Relaxed structures from a DFT study of C on Si's site near the interface of SiO2 on the polar faces of 4H-SiC

They can include metastable forms and reference structures, such as a clean host or a free molecule. Learned potentials proposed many of the starting structures, and made any amorphous part.

A periodic cell (C92H8O63Si119, charge +1, net moment 1 μB), relaxed in r2SCAN:
282
Lattice="11.0972 0 0 -0.4268 11.089 0 -0.8096 0.6209 25.9901" pbc="T T T"
C 4.057 4.642 0.505
C 3.16 7.631 0.612
C 7.957 1.047 0.739
C 4.928 1.642 0.652
C 0.968 5.309 0.728
C 6.152 6.871 0.697
C 8.272 9.035 0.701
C 10.848 0.119 0.763
C 1.883 2.39 0.761
C 10.01 3.058 0.786
C 7.03 3.898 0.778
C 9.181 6.075 0.812
C 0.179 8.297 0.802
C 5.299 9.824 0.783
C 2.314 10.568 0.757
Si 3.623 2.907 1.233
Si 2.75 5.861 1.165
Si 6.593 2.183 1.347
Si 5.734 5.139 1.29
Si 7.849 7.329 1.347
Si 4.87 8.093 1.323
Si 1.892 8.826 1.337
Si 7.029 10.328 1.269
Si 1.457 0.669 1.377
Si 0.602 3.587 1.38
Si 8.735 4.326 1.387
Si -0.228 6.594 1.433
Si 9.979 9.507 1.374
Si 4.03 11.051 1.361
Si 9.63 1.372 1.494
C 2.751 5.854 3.128
C 6.594 2.162 3.24
C 3.62 2.909 3.166
C 5.729 5.123 3.197
C 7.874 7.329 3.236
C 4.876 8.082 3.216
C 1.905 8.815 3.233
C 7.033 10.321 3.195
C 4.035 11.045 3.245
C 1.469 0.677 3.262
C 9.602 1.398 3.333
C 0.619 3.62 3.263
C 8.735 4.368 3.264
C -0.222 6.582 3.291
C 9.999 9.531 3.261
Si 5.311 3.4 3.841
Si 2.342 4.137 3.818
Si 4.449 6.353 3.822
Si 6.59 8.581 3.835
Si 6.172 0.44 3.86
Si 3.186 1.189 3.855
Si 0.212 1.906 3.916
Si 8.299 2.645 3.889
Si 10.445 4.855 3.89
Si 7.438 5.606 3.855
Si 1.496 7.082 3.85
Si 9.581 7.814 3.888
Si 3.607 9.316 3.864
Si 0.618 10.035 3.878
Si 8.726 10.761 3.897
C 5.317 3.398 5.749
C 2.348 4.139 5.737
C 4.459 6.358 5.736
C 6.593 8.578 5.746
C 6.174 0.431 5.761
C 3.19 1.185 5.765
C 0.206 1.909 5.795
C 8.301 2.648 5.776
C 10.446 4.862 5.775
C 7.446 5.612 5.756
C 1.495 7.085 5.754
C 9.586 7.819 5.779
C 3.611 9.315 5.768
C 0.623 10.04 5.781
C 8.727 10.768 5.785
Si 1.486 0.681 6.4
Si 9.585 1.411 6.381
Si 6.59 2.156 6.376
Si 3.618 2.907 6.385
Si 0.645 3.641 6.377
Si 8.732 4.378 6.379
Si 5.735 5.128 6.367
Si 2.768 5.857 6.382
Si -0.216 6.59 6.377
Si 7.868 7.342 6.373
Si 4.889 8.081 6.378
Si 1.91 8.809 6.39
Si 10.011 9.543 6.403
Si 7.019 10.292 6.396
Si 4.042 11.038 6.392
C 1.488 0.684 8.296
C 9.588 1.412 8.259
C 6.587 2.151 8.266
C 3.623 2.903 8.291
C 0.653 3.642 8.26
C 8.738 4.381 8.268
C 5.736 5.134 8.261
C 2.77 5.858 8.287
C -0.211 6.595 8.263
C 7.868 7.353 8.264
C 4.896 8.082 8.291
C 1.913 8.811 8.288
C 10.011 9.55 8.302
C 7.022 10.301 8.304
C 4.044 11.035 8.302
Si 7.001 3.881 8.849
Si 7.885 0.95 8.901
Si 4.891 1.671 8.941
Si 1.92 2.416 8.923
Si 10.049 3.128 8.852
Si 4.045 4.625 8.925
Si 1.063 5.358 8.907
Si 9.164 6.137 8.859
Si 6.176 6.85 8.916
Si 3.194 7.582 8.925
Si 0.205 8.314 8.906
Si 8.296 9.062 8.924
Si 5.319 9.803 8.931
Si 2.338 10.536 8.918
Si -0.655 11.285 8.906
C 10.064 3.116 10.718
C 6.995 3.874 10.708
C 9.157 6.151 10.727
C 7.893 0.965 10.817
C 1.923 2.421 10.835
C 4.056 4.624 10.838
C 1.068 5.349 10.813
C 6.18 6.853 10.834
C 3.2 7.586 10.84
C 0.198 8.307 10.8
C 2.338 10.535 10.813
C -0.656 11.291 10.802
C 4.892 1.666 10.88
C 8.286 9.076 10.864
C 5.332 9.808 10.876
Si 8.743 4.372 11.128
Si 1.486 0.69 11.412
Si 9.609 1.448 11.446
Si 5.783 5.111 11.423
Si -0.234 6.562 11.396
Si 1.898 8.813 11.431
Si 10.028 9.562 11.393
Si 7.033 10.347 11.383
Si 6.611 2.197 11.456
Si 3.612 2.918 11.509
Si 0.621 3.632 11.456
Si 2.775 5.85 11.457
Si 7.874 7.326 11.497
Si 4.907 8.069 11.486
Si 4.024 11.018 11.484
C 8.764 4.312 12.853
O 7.084 10.638 13.17
C 1.494 0.678 13.271
C 5.843 5.095 13.311
C -0.21 6.496 13.285
C 1.846 8.808 13.309
C 9.988 9.561 13.257
C 9.601 1.439 13.447
C 6.63 2.197 13.408
C 0.582 3.614 13.409
C 2.791 5.84 13.358
C 8.008 7.203 13.44
C 4.832 8.046 13.434
C 4.053 10.972 13.411
C 3.598 2.926 13.478
Si 9.721 7.769 13.841
Si 8.386 2.866 13.917
Si 10.228 4.772 13.867
Si 7.683 5.39 13.863
Si 4.529 6.263 13.948
Si 1.457 7.058 13.907
Si 0.599 10.063 13.903
Si 8.736 10.787 13.904
Si 6.154 0.49 13.966
Si 3.179 1.155 13.972
Si 0.25 1.877 14.005
Si 5.354 3.433 13.997
Si 2.249 4.189 14.059
Si 3.497 9.226 14.075
C 5.967 8.363 14.26
C 7.224 8.065 14.5
C 8.767 4.36 15.187
H 1.293 7.128 15.35
O 9.726 7.952 15.467
O 0.63 10.241 15.545
O 8.468 10.393 15.456
O 2.976 1.006 15.595
O 5.512 3.627 15.629
O 4.708 6.136 15.577
O 5.747 11.401 15.554
O 0.456 1.688 15.664
O 1.979 4.48 15.669
O 3.275 8.947 15.685
Si 8.376 8.784 15.857
Si 1.541 0.56 16.237
H 8.755 4.388 16.273
Si 5.152 4.913 16.557
Si 6.234 0.652 17.145
Si 2.365 5.117 17.125
O 2.376 6.736 17.131
Si 3.035 8.224 17.144
H 10.445 1.81 17.166
O 7.462 1.682 17.302
O 3.848 4.555 17.435
O 8.319 8.706 17.438
O 4.886 1.391 17.677
O 6.242 5.313 17.673
O 1.68 0.441 17.828
O 4.51 8.107 17.784
O 6.015 10.309 17.878
O 10.015 1.48 17.965
O 2.086 9.118 18.1
O 1.475 4.532 18.34
Si 8.594 2.095 18.385
O 8.692 3.719 18.482
O 8.884 6.412 18.664
Si 5.508 8.988 18.691
Si 8.259 7.899 18.838
Si 1.473 10.354 18.955
Si 4.569 2.158 19.086
O 6.676 7.978 19.17
O 3.016 2.57 19.254
O 5.526 3.413 19.319
Si 5.877 4.986 19.269
Si 8.688 5.011 19.468
O 0.038 10.081 19.611
Si 1.894 3.654 19.659
O 8.131 1.41 19.772
H 4.808 5.83 19.791
O 9.036 8.643 20.02
O 4.743 9.487 20.002
O 7.225 5.151 20.15
O 5 1.104 20.222
O 0.55 2.928 20.203
O 2.467 10.703 20.201
O 9.817 4.807 20.595
Si 10.045 9.677 20.729
Si 4.027 10.752 20.682
O 2.44 4.607 20.881
Si 8.644 1.134 21.277
Si -0.506 3.551 21.281
O 9.192 10.928 21.299
O 9.525 2.429 21.711
O 1.048 6.662 21.731
O -0.301 8.95 21.964
O 7.328 0.935 22.215
Si 1.648 5.218 22.17
O 4.501 10.685 22.226
O 0.405 4.187 22.483
Si 0.181 7.616 22.713
Si 5.608 11.527 23.078
O 9.963 6.775 23.188
O 2.517 5.5 23.508
O 5.21 1.572 23.845
O 1.133 7.953 23.989
O 8.826 4.465 24.104
O 4.115 3.708 24.23
O 9.763 2.04 24.317
O 5.071 5.999 24.309
O 3.928 8.19 24.26
O 6.675 8.249 24.28
O 2.389 10.133 24.333
O 8.701 10.385 24.333
O 6.149 10.651 24.309
O -0.005 11.238 24.332
O 2.61 1.601 24.373
Si 9.589 5.88 24.472
Si 3.672 5.182 24.605
Si 2.429 8.571 24.743
Si 4.067 2.214 24.758
Si 5.313 7.522 24.815
Si 7.311 9.675 24.836
Si 1.494 11.33 24.903
Si 9.629 11.633 24.886
Si 8.794 3.127 25.047
O 7.443 2.144 25.33
O -0.091 5.68 25.285
O 8.553 6.777 25.354
H 0.993 3.022 25.656
H 6.251 4.506 25.673
H -0.65 8.87 25.697
H 4.457 10.459 25.681

A periodic cell (C92H8O63Si119, charge -1, net moment 1 μB), relaxed in r2SCAN:
282
Lattice="11.0972 0 0 -0.4268 11.089 0 -0.8096 0.6209 25.9901" pbc="T T T"
C 4.058 4.621 0.494
C 4.932 1.615 0.619
C 3.168 7.62 0.633
C 7.948 1.038 0.725
C 1.874 2.374 0.746
C 0.962 5.293 0.718
C 6.149 6.855 0.699
C 8.264 9.024 0.691
C 2.307 10.553 0.745
C 10.839 0.105 0.756
C 9.998 3.046 0.775
C 7.021 3.883 0.776
C 9.173 6.061 0.806
C 0.172 8.282 0.795
C 5.295 9.806 0.77
Si 3.62 2.883 1.21
Si 2.746 5.843 1.156
Si 6.582 2.167 1.339
Si 5.727 5.123 1.29
Si 7.843 7.317 1.343
Si 4.87 8.078 1.33
Si 1.885 8.812 1.334
Si 7.022 10.316 1.257
Si 4.024 11.034 1.345
Si 1.447 0.653 1.367
Si 0.592 3.571 1.372
Si 8.725 4.312 1.384
Si -0.236 6.578 1.426
Si 9.97 9.494 1.367
Si 9.62 1.359 1.482
C 3.602 2.888 3.147
C 2.732 5.834 3.116
C 6.574 2.144 3.227
C 5.709 5.104 3.19
C 7.858 7.313 3.227
C 4.861 8.066 3.212
C 1.885 8.799 3.224
C 7.015 10.306 3.181
C 4.016 11.029 3.228
C 1.448 0.662 3.25
C 9.581 1.382 3.32
C 0.598 3.601 3.253
C 8.717 4.35 3.257
C -0.24 6.564 3.281
C 9.981 9.514 3.25
Si 3.164 1.171 3.846
Si 5.288 3.378 3.834
Si 2.32 4.116 3.811
Si 7.418 5.588 3.849
Si 4.427 6.333 3.817
Si 1.477 7.065 3.844
Si 6.573 8.565 3.829
Si 6.15 0.422 3.851
Si 0.189 1.889 3.914
Si 8.277 2.626 3.884
Si 10.426 4.837 3.887
Si 9.563 7.798 3.882
Si 3.585 9.301 3.856
Si 0.598 10.02 3.873
Si 8.706 10.745 3.89
C 6.141 0.41 5.744
C 5.283 3.372 5.735
C 2.313 4.118 5.727
C 7.414 5.589 5.74
C 4.423 6.335 5.72
C 1.465 7.068 5.742
C 6.563 8.559 5.727
C 3.577 9.299 5.75
C 3.154 1.167 5.751
C 0.172 1.893 5.792
C 8.27 2.626 5.766
C 10.416 4.845 5.768
C 9.559 7.802 5.765
C 0.594 10.026 5.768
C 8.698 10.75 5.772
Si 1.451 0.664 6.404
Si 9.55 1.39 6.39
Si 6.556 2.13 6.375
Si 3.582 2.886 6.384
Si 0.609 3.624 6.387
Si 8.7 4.356 6.375
Si 5.699 5.102 6.354
Si 2.731 5.837 6.38
Si -0.245 6.574 6.376
Si 7.837 7.322 6.358
Si 4.854 8.061 6.361
Si 1.877 8.794 6.387
Si 9.983 9.528 6.398
Si 6.987 10.272 6.388
Si 4.006 11.021 6.383
C 5.688 5.103 8.233
C 7.828 7.329 8.229
C 1.441 0.668 8.295
C 9.542 1.388 8.264
C 6.546 2.12 8.256
C 3.574 2.882 8.282
C 0.604 3.627 8.269
C 8.696 4.355 8.251
C 2.717 5.837 8.278
C -0.25 6.581 8.254
C 4.848 8.059 8.25
C 1.867 8.795 8.277
C 9.978 9.534 8.28
C 6.98 10.276 8.275
C 3.996 11.019 8.276
Si 6.956 3.853 8.838
Si 9.123 6.114 8.838
Si 7.837 0.909 8.922
Si 4.844 1.649 8.938
Si 1.87 2.4 8.936
Si 9.998 3.103 8.871
Si 3.992 4.606 8.919
Si 1.01 5.347 8.932
Si 6.126 6.824 8.871
Si 3.147 7.562 8.913
Si 0.159 8.3 8.916
Si 8.263 9.044 8.899
Si 5.271 9.782 8.908
Si 2.294 10.521 8.919
Si -0.703 11.262 8.923
C 9.998 3.092 10.738
C 6.942 3.841 10.685
C 9.109 6.126 10.688
C 7.833 0.907 10.834
C 1.858 2.41 10.841
C 3.986 4.609 10.823
C 6.116 6.819 10.751
C 3.144 7.566 10.81
C 0.147 8.299 10.81
C 8.257 9.045 10.785
C 5.264 9.781 10.799
C 2.285 10.523 10.806
C -0.714 11.269 10.818
C 4.836 1.648 10.861
C 0.996 5.351 10.851
Si 8.681 4.361 11.124
Si 1.428 0.672 11.426
Si 5.725 5.087 11.38
Si -0.324 6.574 11.441
Si 7.81 7.315 11.38
Si 4.864 8.054 11.428
Si 1.858 8.797 11.432
Si 9.964 9.539 11.432
Si 6.97 10.251 11.44
Si 9.533 1.413 11.487
Si 6.564 2.153 11.453
Si 3.556 2.899 11.507
Si 0.552 3.624 11.489
Si 2.72 5.852 11.476
Si 3.985 10.994 11.476
C 8.669 4.38 12.849
C 5.763 5.061 13.249
C 1.431 0.672 13.279
C 7.683 7.422 13.284
C 5.042 8.09 13.346
C 1.869 8.793 13.303
C 9.969 9.554 13.314
C 6.923 10.074 13.342
C 6.582 2.139 13.369
C 0.507 3.632 13.447
C 2.751 5.893 13.384
C -0.405 6.574 13.354
C 3.984 10.976 13.393
C 9.501 1.421 13.472
C 3.538 2.917 13.462
C 6.553 8.521 13.482
Si 7.541 5.492 13.816
Si 8.287 2.894 13.903
Si 10.121 4.816 13.892
Si 4.579 6.334 13.928
Si 1.354 7.094 13.932
Si 9.417 7.862 13.92
Si 0.59 10.036 13.911
Si 6.133 0.365 13.978
Si 3.126 1.14 13.967
Si 0.169 1.855 14.025
Si 5.31 3.391 13.957
Si 3.593 9.206 14.024
Si 8.631 10.697 14.002
Si 2.217 4.206 14.067
C 8.632 4.429 15.171
H 1.208 7.169 15.383
O 4.845 6.167 15.545
O 9.221 7.939 15.529
O 6.045 0.514 15.58
O 2.943 1.015 15.594
O 5.506 3.622 15.574
O 3.362 8.925 15.624
O 0.653 10.197 15.553
O 8.604 10.481 15.627
O 0.417 1.634 15.677
O 2.005 4.471 15.687
Si 1.531 0.522 16.248
H 8.603 4.465 16.256
Si 8.401 9.048 16.43
Si 5.229 4.914 16.518
O 6.873 8.683 16.7
Si 6.281 0.906 17.128
H 10.419 1.696 17.069
Si 2.447 5.137 17.114
O 2.507 6.746 17.074
Si 3.196 8.231 17.113
O 7.502 1.973 17.256
O 3.928 4.573 17.412
O 6.345 5.238 17.632
O 4.942 1.649 17.694
O 4.662 8.15 17.715
O 9.195 9.024 17.85
O 1.27 11.484 17.839
O 10.038 1.49 17.935
O 6.211 10.674 17.93
O 2.159 9.084 18.024
Si 5.958 9.045 18.239
O 1.562 4.578 18.349
Si 8.668 2.203 18.356
O 8.89 3.812 18.5
O 9.153 6.491 18.708
Si 1.615 10.304 18.939
Si 8.645 8.017 19.004
O 7.049 8.148 19.126
Si 4.644 2.259 19.168
Si 5.977 5.086 19.247
O 3.069 2.604 19.345
O 5.514 3.562 19.509
Si 8.831 5.105 19.473
Si 1.95 3.704 19.674
H 4.97 6.046 19.687
O 5.094 9.52 19.691
O 8.211 1.529 19.761
O 0.245 10.043 19.753
O 7.346 5.257 20.094
O 2.722 10.633 20.077
O 5.133 1.14 20.211
O 0.598 2.99 20.214
O 9.31 8.483 20.397
Si 4.327 10.661 20.455
O 9.874 4.864 20.683
O 2.471 4.684 20.891
Si -0.863 9.708 20.872
Si 8.727 1.171 21.243
Si -0.452 3.588 21.306
O 9.302 10.978 21.261
O 9.604 2.45 21.742
O 1.07 6.716 21.785
O 4.717 10.555 22.054
O 7.429 0.95 22.209
Si 1.677 5.261 22.182
O -0.121 9.108 22.197
O 0.461 4.21 22.521
Si 0.22 7.658 22.79
Si 5.667 11.482 22.976
O 9.973 6.823 23.211
O 2.563 5.503 23.518
O 5.17 1.489 23.726
O 8.82 4.467 24.09
O 1.154 7.866 24.107
O 4.169 3.683 24.222
O 9.739 2.032 24.325
O 5.1 5.984 24.317
O 3.941 8.181 24.276
O 6.678 8.244 24.283
O 2.375 10.106 24.327
O 8.718 10.363 24.335
O 6.175 10.666 24.278
O -0.007 11.259 24.327
O 2.615 1.586 24.36
Si 9.586 5.883 24.458
Si 3.707 5.155 24.602
Si 4.097 2.169 24.701
Si 5.324 7.51 24.819
Si 2.447 8.555 24.776
Si 7.312 9.675 24.821
Si 1.494 11.319 24.889
Si 9.623 11.626 24.88
Si 8.772 3.128 25.034
O 7.404 2.162 25.315
O -0.108 5.642 25.283
O 8.544 6.763 25.35
H 0.976 3.005 25.641
H 6.243 4.493 25.672
H -0.66 8.856 25.69
H 4.458 10.436 25.666

A periodic cell (C92H8O63Si119, charge +2), relaxed in HSE06:
282
Lattice="11.0972 0 0 -0.4268 11.089 0 -0.8096 0.6209 25.9901" pbc="T T T"
C 4.055 4.646 0.522
C 3.158 7.636 0.634
C 4.932 1.646 0.673
C 0.966 5.313 0.743
C 6.15 6.877 0.721
C 8.269 9.045 0.724
C 10.848 0.128 0.791
C 7.96 1.058 0.757
C 1.885 2.394 0.786
C 10.01 3.064 0.816
C 7.029 3.904 0.802
C 9.182 6.082 0.823
C 0.179 8.304 0.828
C 5.301 9.831 0.804
C 2.315 10.574 0.782
Si 3.626 2.911 1.249
Si 2.748 5.865 1.182
Si 5.732 5.144 1.307
Si 4.869 8.099 1.341
Si 7.031 10.34 1.289
Si 1.457 0.675 1.399
Si 6.594 2.189 1.37
Si 0.604 3.592 1.403
Si 8.735 4.334 1.407
Si 7.849 7.335 1.362
Si 1.892 8.832 1.357
Si 9.978 9.514 1.394
Si 4.031 11.056 1.38
Si 9.631 1.378 1.519
Si -0.229 6.598 1.453
C 2.751 5.859 3.143
C 3.621 2.914 3.183
C 5.727 5.128 3.215
C 4.875 8.088 3.233
C 7.033 10.328 3.214
C 1.469 0.682 3.283
C 6.594 2.168 3.261
C 0.619 3.625 3.285
C 8.735 4.375 3.285
C -0.223 6.588 3.311
C 7.874 7.335 3.253
C 1.905 8.82 3.252
C 9.998 9.536 3.281
C 4.035 11.051 3.264
C 9.601 1.404 3.358
Si 2.343 4.142 3.829
Si 4.448 6.358 3.832
Si 6.59 8.587 3.844
Si 6.171 0.445 3.872
Si 3.186 1.195 3.866
Si 0.212 1.911 3.93
Si 8.299 2.651 3.902
Si 5.31 3.405 3.853
Si 10.445 4.86 3.903
Si 7.437 5.612 3.865
Si 1.497 7.087 3.861
Si 9.58 7.819 3.9
Si 3.607 9.322 3.875
Si 0.618 10.04 3.89
Si 8.726 10.765 3.91
C 2.348 4.144 5.748
C 4.457 6.364 5.747
C 6.174 0.436 5.774
C 3.189 1.19 5.777
C 0.206 1.914 5.809
C 8.3 2.654 5.79
C 5.316 3.403 5.761
C 10.445 4.867 5.789
C 7.445 5.617 5.768
C 1.494 7.089 5.766
C 9.585 7.824 5.792
C 6.592 8.584 5.756
C 3.61 9.321 5.779
C 0.622 10.045 5.795
C 8.726 10.772 5.799
Si 1.486 0.685 6.404
Si 9.585 1.416 6.384
Si 6.588 2.161 6.378
Si 3.617 2.912 6.388
Si 0.645 3.646 6.38
Si 8.731 4.384 6.382
Si 5.733 5.133 6.368
Si 2.766 5.861 6.384
Si -0.216 6.595 6.379
Si 7.867 7.347 6.373
Si 4.888 8.086 6.377
Si 1.909 8.814 6.392
Si 10.01 9.548 6.406
Si 7.019 10.297 6.398
Si 4.041 11.044 6.393
C 1.487 0.689 8.303
C 9.587 1.416 8.265
C 6.585 2.155 8.272
C 3.621 2.906 8.297
C 0.653 3.646 8.266
C 8.737 4.385 8.276
C 5.733 5.139 8.267
C 2.767 5.861 8.293
C -0.212 6.6 8.27
C 7.865 7.358 8.27
C 4.894 8.088 8.296
C 1.912 8.816 8.294
C 10.011 9.554 8.31
C 7.022 10.306 8.311
C 4.043 11.041 8.306
Si 10.05 3.131 8.847
Si 6.998 3.884 8.843
Si 7.885 0.956 8.898
Si 4.889 1.676 8.938
Si 1.919 2.421 8.921
Si 4.042 4.627 8.92
Si 1.061 5.361 8.904
Si 9.163 6.142 8.851
Si 6.173 6.853 8.904
Si 3.19 7.584 8.913
Si 0.204 8.318 8.902
Si 8.296 9.068 8.917
Si 5.318 9.812 8.919
Si 2.337 10.541 8.914
Si -0.656 11.29 8.902
C 10.064 3.119 10.716
C 6.991 3.877 10.704
C 9.155 6.156 10.724
C 7.892 0.971 10.819
C 1.921 2.425 10.835
C 4.051 4.625 10.837
C 1.065 5.352 10.814
C 6.174 6.856 10.834
C 3.196 7.585 10.837
C 0.2 8.31 10.802
C 2.338 10.539 10.812
C -0.658 11.295 10.801
C 4.891 1.671 10.882
C 8.285 9.08 10.864
C 5.331 9.817 10.871
Si 8.74 4.373 11.108
Si 1.485 0.694 11.4
Si 9.61 1.453 11.439
Si 6.609 2.201 11.447
Si 5.777 5.107 11.409
Si 2.77 5.847 11.447
Si -0.236 6.566 11.386
Si 4.898 8.083 11.417
Si 1.9 8.819 11.418
Si 10.031 9.566 11.379
Si 7.035 10.356 11.37
Si 3.608 2.919 11.504
Si 0.618 3.634 11.451
Si 7.875 7.33 11.46
Si 4.021 11.026 11.473
C 8.761 4.316 12.834
C 9.992 9.563 13.249
O 7.082 10.63 13.175
C 1.495 0.678 13.26
C 5.837 5.088 13.297
C -0.226 6.5 13.279
C 1.871 8.803 13.301
C 9.599 1.441 13.44
C 6.635 2.203 13.401
C 0.574 3.614 13.403
C 2.781 5.838 13.352
C 7.994 7.193 13.43
C 4.863 8.017 13.415
C 4.063 10.973 13.405
C 3.594 2.925 13.475
Si 9.722 7.788 13.827
Si 8.388 2.866 13.9
Si 10.221 4.77 13.854
Si 7.673 5.364 13.854
Si 1.452 7.058 13.903
Si 0.611 10.068 13.891
Si 8.738 10.793 13.888
Si 6.163 0.506 13.961
Si 3.173 1.156 13.966
Si 0.251 1.875 13.999
Si 5.35 3.427 13.99
Si 4.51 6.215 13.95
C 6.077 8.174 14.021
Si 2.239 4.183 14.057
Si 3.501 9.257 14.079
C 7.235 8.067 14.545
C 8.763 4.356 15.164
H 1.285 7.136 15.345
O 8.468 10.378 15.439
O 9.711 7.94 15.453
O 0.632 10.233 15.528
O 5.761 11.37 15.542
O 2.971 0.989 15.583
O 5.517 3.636 15.613
O 4.738 6.144 15.565
O 0.459 1.677 15.65
O 1.969 4.486 15.658
O 3.326 8.925 15.669
Si 8.419 8.806 15.897
Si 1.537 0.55 16.23
H 8.752 4.379 16.249
Si 5.159 4.911 16.555
Si 6.238 0.633 17.142
Si 2.362 5.118 17.116
O 2.383 6.737 17.097
Si 3.045 8.218 17.145
H 10.456 1.841 17.178
O 7.469 1.652 17.3
O 3.845 4.56 17.407
O 8.333 8.689 17.456
O 4.891 1.373 17.662
O 6.24 5.312 17.668
O 4.511 8.107 17.793
O 1.243 11.508 17.817
O 10.012 1.474 17.949
O 6.016 10.285 17.858
O 2.082 9.115 18.069
O 1.483 4.545 18.336
Si 8.595 2.083 18.385
O 8.685 3.707 18.461
O 8.881 6.393 18.669
Si 5.512 8.984 18.703
Si 8.265 7.876 18.864
Si 1.471 10.338 18.951
Si 4.564 2.148 19.068
O 3.018 2.578 19.224
O 6.681 7.973 19.169
O 5.528 3.398 19.283
Si 5.876 4.969 19.265
Si 8.687 4.984 19.466
O 0.045 10.053 19.613
Si 1.902 3.659 19.654
O 8.147 1.405 19.774
H 4.806 5.809 19.789
O 9.05 8.619 20.029
O 4.76 9.493 20.008
O 7.223 5.128 20.141
O 4.986 1.101 20.206
O 0.563 2.928 20.186
O 2.476 10.682 20.183
O 9.811 4.769 20.588
Si 10.056 9.655 20.741
Si 4.029 10.752 20.684
O 2.449 4.607 20.873
Si 8.655 1.117 21.28
Si -0.492 3.529 21.277
O 9.19 10.902 21.289
O 9.557 2.395 21.711
O 1.055 6.648 21.748
O -0.292 8.929 21.971
O 7.334 0.929 22.209
Si 1.661 5.204 22.173
O 4.504 10.701 22.223
O 0.421 4.168 22.469
Si 0.193 7.601 22.732
Si 5.615 11.532 23.082
O 9.978 6.765 23.216
O 2.528 5.471 23.512
O 5.217 1.572 23.854
O 1.149 7.945 24
O 8.825 4.47 24.142
O 9.749 2.044 24.345
O 4.14 3.71 24.26
O 5.066 6.01 24.332
O 3.93 8.202 24.288
O 6.676 8.255 24.315
O 6.157 10.654 24.308
O 2.623 1.603 24.398
O 2.376 10.136 24.358
O 8.706 10.392 24.368
O -0.005 11.262 24.362
Si 9.591 5.882 24.503
Si 3.678 5.18 24.621
Si 4.08 2.214 24.776
Si 5.31 7.53 24.84
Si 2.429 8.577 24.764
Si 7.311 9.684 24.857
Si 1.495 11.34 24.928
Si 9.627 11.643 24.915
Si 8.791 3.131 25.08
O -0.096 5.684 25.322
O 7.442 2.152 25.373
O 8.562 6.78 25.384
H 0.993 3.023 25.681
H 6.25 4.511 25.698
H -0.651 8.879 25.723
H 4.462 10.465 25.701
